Relaxed structures from a DFT study of these cases:
- solid Zn(C8H14NO)2 (C8H14NO has SMILES CCCN=C(C)C=C(C)[O-]); molecular crystal, 2 formula units per primitive cell
- gaseous Zn(C8H14NO)2 (C8H14NO has SMILES CCCN=C(C)C=C(C)[O-]); 2 formula units per primitive cell

They can include metastable forms, forms that only their symmetry keeps from distorting, and reference structures, such as a clean host or a free molecule. Many lattices were held, and may come from another functional.

The crystal (Zn(C8H14NO)2), relaxed in rev-vdW-DF2 with the lattice free:
{"group": "C2", "cell": {"a": 21.434, "b": 5.681, "c": 17.496, "beta": 126.76}, "sites": [["C", "4c", 0.0415, 0.7117, 0.3258], ["C", "4c", 0.047, 0.2938, 0.1423], ["C", "4c", 0.0499, 0.8934, 0.3943], ["C", "4c", 0.0614, 0.0515, 0.8957], ["C", "4c", 0.0668, 0.194, 0.8268], ["C", "4c", 0.1132, 0.048, 0.4385], ["C", "4c", 0.115, 0.4667, 0.6066], ["C", "4c", 0.1164, 0.864, 0.9432], ["C", "4c", 0.1282, 0.1979, 0.2214], ["C", "4c", 0.1288, 0.7144, 0.0144], ["C", "4c", 0.1324, 0.2326, 0.5047], ["C", "4c", 0.1672, 0.3747, 0.7094], ["C", "4c", 0.1854, 0.3978, 0.2799], ["C", "4c", 0.1866, 0.5677, 0.7813], ["C", "4c", 0.1915, 0.5291, 0.055], ["C", "4c", 0.2025, 0.3811, 0.5354], ["H", "4c", 0.0105, 0.2011, 0.7552], ["H", "4c", 0.0153, 0.732, 0.7444], ["H", "4c", 0.0279, 0.4178, 0.1732], ["H", "4c", 0.0424, 0.5339, 0.352], ["H", "4c", 0.0512, 0.3964, 0.092], ["H", "4c", 0.0618, 0.543, 0.5928], ["H", "4c", 0.0841, 0.377, 0.8519], ["H", "4c", 0.0876, 0.7244, 0.3163], ["H", "4c", 0.1102, 0.1174, 0.8198], ["H", "4c", 0.1235, 0.0791, 0.2678], ["H", "4c", 0.1331, 0.6417, 0.7673], ["H", "4c", 0.1369, 0.2263, 0.7153], ["H", "4c", 0.1444, 0.6124, 0.5977], ["H", "4c", 0.149, 0.0887, 0.1884], ["H", "4c", 0.1523, 0.0285, 0.4186], ["H", "4c", 0.1546, 0.8372, 0.9222], ["H", "4c", 0.1663, 0.3542, 0.0482], ["H", "4c", 0.1702, 0.4881, 0.3225], ["H", "4c", 0.1836, 0.5296, 0.2324], ["H", "4c", 0.1853, 0.5662, 0.5134], ["H", "4c", 0.2178, 0.7136, 0.7762], ["H", "4c", 0.22, 0.5263, 0.0195], ["H", "4c", 0.2213, 0.3013, 0.7245], ["H", "4c", 0.224, 0.5017, 0.8553], ["H", "4c", 0.2299, 0.3155, 0.503], ["H", "4c", 0.236, 0.5613, 0.1318], ["H", "4c", 0.2458, 0.3344, 0.3298], ["H", "4c", 0.2462, 0.3805, 0.6136], ["N", "4c", 0.0092, 0.1032, 0.9102], ["N", "4c", 0.092, 0.2781, 0.5375], ["O", "4c", 0.0046, 0.889, 0.5945], ["O", "4c", 0.0915, 0.7186, 0.0516], ["Zn", "2a", 0, 0.9252, 0], ["Zn", "2b", 0, 0.0925, 0.5]]}

A free molecule (16 C, 28 H, 2 N, 2 O and 1 Zn atoms), relaxed in rev-vdW-DF2:
49
pbc="F F F"
H -2.537 1.696 -3.101
H 3.052 -0.244 3.09
H 0.191 3.695 -3.41
H -1.05 2.839 -4.382
H 0.623 2.205 -4.262
H 2.196 3.031 3.362
H 2.625 1.597 4.35
H 0.926 2.158 4.231
H -3.993 -0.756 -1.424
H -4.3 0.812 -2.206
H -4.4 0.658 -0.434
H 2.629 -3.086 1.452
H 3.86 -2.053 2.215
H 3.832 -2.258 0.446
H -3.457 0.382 4.098
H -2.434 -1.003 3.658
H -4.087 -0.877 3.013
H 2.906 -1.935 -4.087
H 1.241 -2.36 -3.634
H 2.606 -3.296 -2.983
H -1.524 -1.185 1.284
H -3.151 -1.04 0.597
H 0.43 -1.897 -1.262
H 1.787 -2.801 -0.57
H -1.761 1.064 2.354
H -3.403 1.203 1.716
H 2.027 -0.315 -2.359
H 3.393 -1.234 -1.715
O 0.466 1.725 -1.67
O 0.733 1.654 1.645
C -1.835 1.436 -2.308
C 2.34 -0.013 2.298
C -0.528 1.905 -2.479
C 1.622 1.177 2.457
C -2.376 0.678 -1.231
C 2.278 -0.956 1.233
N -1.662 0.272 -0.195
N 1.462 -0.834 0.199
C -0.19 2.707 -3.713
C 1.871 2.028 3.679
C -3.849 0.333 -1.329
C 3.203 -2.151 1.342
C -3.188 -0.296 3.275
C 2.273 -2.281 -3.257
C -2.27 -0.456 0.915
C 1.47 -1.796 -0.899
C -2.652 0.477 2.072
C 2.35 -1.328 -2.066
Zn 0.254 0.716 -0.005

A free molecule (16 C, 28 H, 2 N, 2 O and 1 Zn atoms), relaxed in rev-vdW-DF2:
49
pbc="F F F"
H -1.972 -2.692 2.718
H 2.974 1.744 -2.598
H 0.928 -4.446 2.66
H -0.385 -3.93 3.766
H 1.224 -3.139 3.815
H 2.611 -1.303 -4.06
H 2.66 0.449 -4.439
H 1.105 -0.443 -4.41
H -3.823 -1.883 1.934
H -3.914 -1.48 0.203
H -3.721 -0.188 1.402
H 2.666 3.529 0.251
H 3.68 3.178 -1.171
H 4.12 2.527 0.425
H -2.991 -0.409 -4.16
H -2.136 1.01 -3.517
H -3.769 0.616 -2.934
H -1.31 2.477 2.376
H -0.475 2.271 0.819
H 0.134 3.448 2.007
H -1.281 0.979 -1.127
H -2.879 0.556 -0.493
H 2.464 2.229 1.948
H 2.539 0.502 2.355
H -1.24 -1.118 -2.479
H -2.863 -1.531 -1.908
H 0.059 0.388 2.455
H 0.732 1.572 3.579
O 1.026 -2.129 1.387
O 1.245 -0.989 -1.825
C -1.298 -2.21 2.009
C 2.443 1.095 -1.903
C 0.049 -2.571 2.113
C 1.905 -0.071 -2.456
C -1.92 -1.344 1.063
C 2.459 1.513 -0.54
N -1.248 -0.665 0.15
N 1.825 0.873 0.428
C 0.46 -3.582 3.157
C 2.092 -0.341 -3.93
C -3.427 -1.222 1.156
C 3.275 2.756 -0.244
C -2.808 0.178 -3.249
C -0.321 2.45 1.895
C -1.933 0.126 -0.868
C 1.938 1.269 1.831
C -2.196 -0.683 -2.146
C 0.566 1.367 2.507
Zn 0.729 -0.735 0.048
